Relaxed surfaces of PtNi2Si6 (Immm)

Miller indices refer to the conventional cell with roughly a = 3.9 Å, b = 11.6 Å, c = 5.5 Å. A slab's termination, or an adsorbate's site, needn't be the most stable one. Unless it was free, the lattice is the bulk crystal's, which may come from another functional.

A (010) slab (6 Ni, 3 Pt and 18 Si atoms), relaxed in LDA with the first 9 atoms held:
27
Lattice="3.8921 0 0 0 5.5 0 0 0 29.6159" pbc="T T F"
Ni 1.946 2.75 12.893
Si 0 1.446 12.952
Si 0 4.054 12.952
Si 1.946 1.304 14.71
Si 1.946 4.196 14.71
Ni 0 0 14.769
Si 0 1.261 16.723
Pt 1.946 2.75 16.723
Si 0 4.239 16.723
Si 1.946 1.391 7.098
Si 1.946 4.109 7.098
Ni 0 0 7.194
Si 0 1.435 8.886
Si 0 4.065 8.886
Ni 1.946 2.75 9.062
Si 1.946 1.487 10.938
Si 1.946 4.013 10.938
Pt 0 0 10.95
Ni 0 0 18.697
Si 1.946 1.3 18.725
Si 1.946 4.2 18.725
Si 0 1.462 20.524
Ni 1.946 2.75 20.472
Si 0 4.038 20.524
Pt 0 0 22.402
Si 1.946 1.535 22.526
Si 1.946 3.965 22.526

A (101) slab (8 Ni, 4 Pt and 24 Si atoms), relaxed in LDA:
36
Lattice="6.693 0 0 -3.3014 5.8221 0 0 0 25.422" pbc="T T F"
Si 3.481 1.982 7.276
Si 0.007 4.006 7.276
Si 3.356 5.76 7.281
Ni 4.474 0.037 8.017
Pt 1.135 1.949 7.976
Ni -2.175 3.911 8.017
Si 2.315 3.974 8.654
Si 5.51 1.965 8.765
Si -1.008 5.762 8.765
Si 4.434 0.106 10.295
Si -2.095 3.91 10.295
Si 1.087 1.867 10.38
Ni 2.264 0.006 11.12
Ni -1.112 1.972 11.12
Pt 2.26 3.879 11.125
Si 0.053 0.092 11.847
Si 3.414 1.859 11.967
Si -0.067 3.886 11.967
Si 2.334 0.005 13.455
Si -1.147 2.033 13.455
Si 2.214 3.8 13.575
Pt 0.007 0.012 14.297
Ni 3.379 1.919 14.302
Ni 0.003 3.886 14.302
Si 1.179 2.025 15.042
Si 4.526 3.785 15.127
Si 1.06 5.804 15.127
Si 3.45 1.926 16.657
Si -0.026 3.951 16.657
Si 3.343 5.739 16.768
Pt 1.132 1.942 17.446
Ni 4.485 3.854 17.405
Ni 1.14 5.803 17.405
Si 5.479 1.91 18.146
Si 2.303 3.953 18.141
Si -1.041 5.708 18.146

A (031) slab (8 Ni, 4 Pt and 24 Si atoms), relaxed in LDA:
36
Lattice="3.8921 0 0 1.9461 10.0752 0 0 0 25.4003" pbc="T T F"
Si 3.892 0.026 7.314
Si 1.946 3.246 7.272
Si 3.892 6.828 7.265
Ni 1.946 1.101 8.009
Pt 3.892 4.482 8.027
Ni 1.946 7.891 7.972
Si 3.892 8.979 8.635
Si 3.892 2.127 8.75
Si 1.946 5.745 8.77
Si 1.946 7.8 10.244
Si 1.946 1.247 10.288
Si 3.892 4.53 10.435
Ni 3.892 2.293 11.078
Ni 1.946 5.638 11.12
Pt 3.892 8.999 11.142
Si 1.946 3.401 11.783
Si 3.892 0.146 12.003
Si 3.892 6.666 11.955
Si 3.892 2.222 13.397
Si 1.946 5.777 13.446
Si 3.892 9.043 13.618
Ni 3.892 0.075 14.322
Pt 1.946 3.444 14.258
Ni 3.892 6.805 14.28
Si 1.946 7.913 14.965
Si 1.946 1.121 15.112
Si 3.892 4.643 15.156
Si 3.892 6.699 16.63
Si 3.892 0.241 16.65
Si 1.946 3.464 16.765
Ni 1.946 1.267 17.391
Ni 3.892 4.552 17.428
Pt 1.946 7.961 17.373
Si 3.892 2.342 18.087
Si 1.946 5.616 18.135
Si 3.892 9.198 18.128

A (100) slab (12 Ni, 6 Pt and 36 Si atoms), relaxed in LDA:
54
Lattice="5.5 0 0 0 11.5665 0 0 0 23.9503" pbc="T T F"
Si 1.324 5.783 7.013
Si 4.176 5.783 7.013
Pt 0 0 7.195
Si 1.501 2.015 7.151
Si 3.999 2.015 7.151
Ni 0 3.825 7.221
Ni 0 7.741 7.221
Si 1.501 9.551 7.151
Si 3.999 9.551 7.151
Si 1.493 0 9.023
Si 4.007 0 9.023
Si 1.322 3.773 9.02
Si 4.178 3.773 9.02
Si 1.322 7.794 9.02
Si 4.178 7.794 9.02
Pt 2.75 5.783 9.144
Ni 2.75 1.935 9.197
Ni 2.75 9.632 9.197
Pt 0 0 10.973
Si 1.432 2.012 11.039
Si 4.068 2.012 11.039
Ni 0 3.832 10.967
Si 1.25 5.783 11.018
Si 4.25 5.783 11.018
Ni 0 7.734 10.967
Si 1.432 9.555 11.039
Si 4.068 9.555 11.039
Si 1.5 0 12.932
Si 4 0 12.932
Si 1.318 3.772 12.911
Si 4.182 3.772 12.911
Si 1.318 7.795 12.911
Si 4.182 7.795 12.911
Ni 2.75 1.951 12.983
Pt 2.75 5.783 12.978
Ni 2.75 9.616 12.983
Pt 0 0 14.806
Ni 0 3.848 14.753
Ni 0 7.718 14.753
Si 1.428 2.01 14.93
Si 4.072 2.01 14.93
Si 1.257 5.783 14.928
Si 4.243 5.783 14.928
Si 1.428 9.556 14.93
Si 4.072 9.556 14.93
Ni 2.75 1.958 16.73
Ni 2.75 9.608 16.73
Si 1.249 3.768 16.8
Si 4.251 3.768 16.8
Pt 2.75 5.783 16.755
Si 1.249 7.798 16.8
Si 4.251 7.798 16.8
Si 1.426 0 16.937
Si 4.074 0 16.937

A (132) slab (12 Ni, 6 Pt and 36 Si atoms), relaxed in LDA:
54
Lattice="6.693 0 0 -0.0035 9.5313 0 0 0 24.1089" pbc="T T F"
Si 5.581 5.732 7.048
Si 3.355 7.228 7.107
Si 5.646 0.728 7.225
Si 3.183 2.496 7.22
Si 1.219 4.061 7.182
Ni 3.318 0.109 7.274
Pt 5.585 3.224 7.293
Ni 1.13 6.452 7.282
Si 1.065 8.823 7.25
Si 2.164 0.901 9.017
Si 4.487 8.831 8.985
Si 2.114 5.58 9.086
Si 0.066 7.243 9.08
Si 0.014 2.373 9.202
Ni 2.156 3.243 9.242
Si 4.357 3.93 9.174
Ni 6.691 0.05 9.261
Pt 4.451 6.36 9.262
Pt 3.311 0.026 11.043
Si 3.347 2.476 11.017
Si 1.02 4.045 11.026
Ni 1.052 6.379 11.034
Si 5.63 0.857 11.108
Ni 5.55 3.199 11.054
Si 0.981 8.714 11.111
Si 5.59 5.531 11.206
Si 3.249 7.105 11.196
Si 2.219 5.612 12.913
Si 6.57 7.186 12.903
Si 6.534 2.329 13.001
Si 4.486 4.003 12.998
Si 2.124 0.71 13.092
Pt 2.16 3.16 13.066
Ni 4.415 6.338 13.075
Si 4.447 8.672 13.083
Ni 6.611 9.518 13.054
Ni 5.473 3.135 14.848
Pt 1.016 6.357 14.847
Si 5.457 0.813 14.907
Si 1.11 8.787 14.935
Ni 3.311 9.474 14.867
Si 5.402 5.474 15.028
Si 3.354 7.137 15.023
Si 3.307 2.285 15.092
Si 0.98 3.886 15.123
Ni 2.153 3.076 16.834
Ni 4.338 6.265 16.827
Pt 6.576 9.493 16.816
Si 2.288 0.689 16.889
Si 6.518 2.458 16.884
Si 4.403 3.894 16.858
Si 4.248 8.656 16.927
Si 2.113 5.489 17.002
Si 6.579 6.985 17.061

A (121) slab (8 Ni, 4 Pt and 24 Si atoms), relaxed in LDA:
36
Lattice="6.693 0 0 1.1282 6.6428 0 0 0 24.7407" pbc="T T F"
Si 4.548 0.569 7.202
Ni 6.746 1.391 7.478
Si 2.403 1.825 7.56
Si 6.693 3.572 8.026
Pt 2.429 4.214 8.276
Si 4.733 5.09 8.279
Si 2.365 6.583 8.705
Ni 3.453 0.609 9.307
Si 5.587 1.499 9.337
Si 3.449 2.809 9.893
Ni 5.586 3.679 10.133
Si 1.106 4.317 10.274
Si 5.512 5.863 10.793
Pt 0.046 0.022 10.962
Si 2.351 0.804 11.245
Si 6.75 2.391 11.634
Ni 2.249 3.06 11.862
Si 4.413 3.875 12.087
Si 2.277 5.24 12.654
Ni 4.441 6.056 12.878
Si 5.504 0.082 13.107
Si 3.21 1.669 13.496
Pt 5.515 2.451 13.778
Si 1.177 3.252 13.947
Si 5.583 4.798 14.466
Ni 1.103 5.437 14.607
Si 3.24 6.307 14.847
Si 6.667 0.974 15.404
Ni 2.108 1.864 15.433
Si 4.325 2.532 16.036
Si 1.956 4.026 16.462
Pt 4.26 4.902 16.465
Si 6.689 5.544 16.715
Si 3.158 0.647 17.181
Ni 5.508 1.082 17.263
Si 1.014 1.904 17.539

A (051) slab (10 Ni, 5 Pt and 30 Si atoms), relaxed in LDA with the first 18 atoms held:
45
Lattice="3.8921 0 0 1.9461 14.9167 0 0 0 25.1758" pbc="T T F"
Si 3.892 3.405 10.514
Si 1.946 9.294 10.808
Pt 1.946 4.777 11.092
Si 1.946 0.26 11.375
Si 3.892 6.149 11.669
Ni 3.892 1.485 11.826
Si 1.946 11.96 11.93
Si 1.946 2.664 12.386
Ni 3.892 13.139 12.489
Si 3.892 8.475 12.647
Si 1.946 14.364 12.941
Pt 1.946 9.847 13.224
Si 1.946 5.33 13.507
Si 3.892 11.219 13.801
Ni 3.892 6.554 13.959
Si 3.892 2.113 14.062
Si 1.946 7.734 14.518
Ni 1.946 3.292 14.621
Si 3.892 5.18 7.197
Ni 1.946 6.351 7.701
Si 1.945 1.867 7.81
Si 3.892 7.6 8.118
Ni 3.891 3.056 8.267
Si 1.945 13.238 8.549
Si 1.945 4.291 8.645
Pt 3.891 14.621 9.028
Si 3.892 9.99 9.131
Si 3.891 1.108 9.483
Ni 1.945 11.261 9.681
Si 1.946 6.911 9.816
Si 3.891 12.44 10.211
Ni 3.892 8.045 10.445
Si 3.892 13.555 14.824
Si 3.892 4.476 15.064
Pt 3.892 0.042 15.343
Si 1.947 10.387 15.649
Si 1.946 1.402 16.008
Ni 3.893 11.606 16.054
Si 3.893 7.174 16.227
Si 1.946 12.798 16.525
Ni 1.947 8.356 16.715
Si 1.947 3.591 16.978
Si 3.892 9.556 17.144
Pt 3.893 5.015 17.333
Si 1.946 6.359 17.883
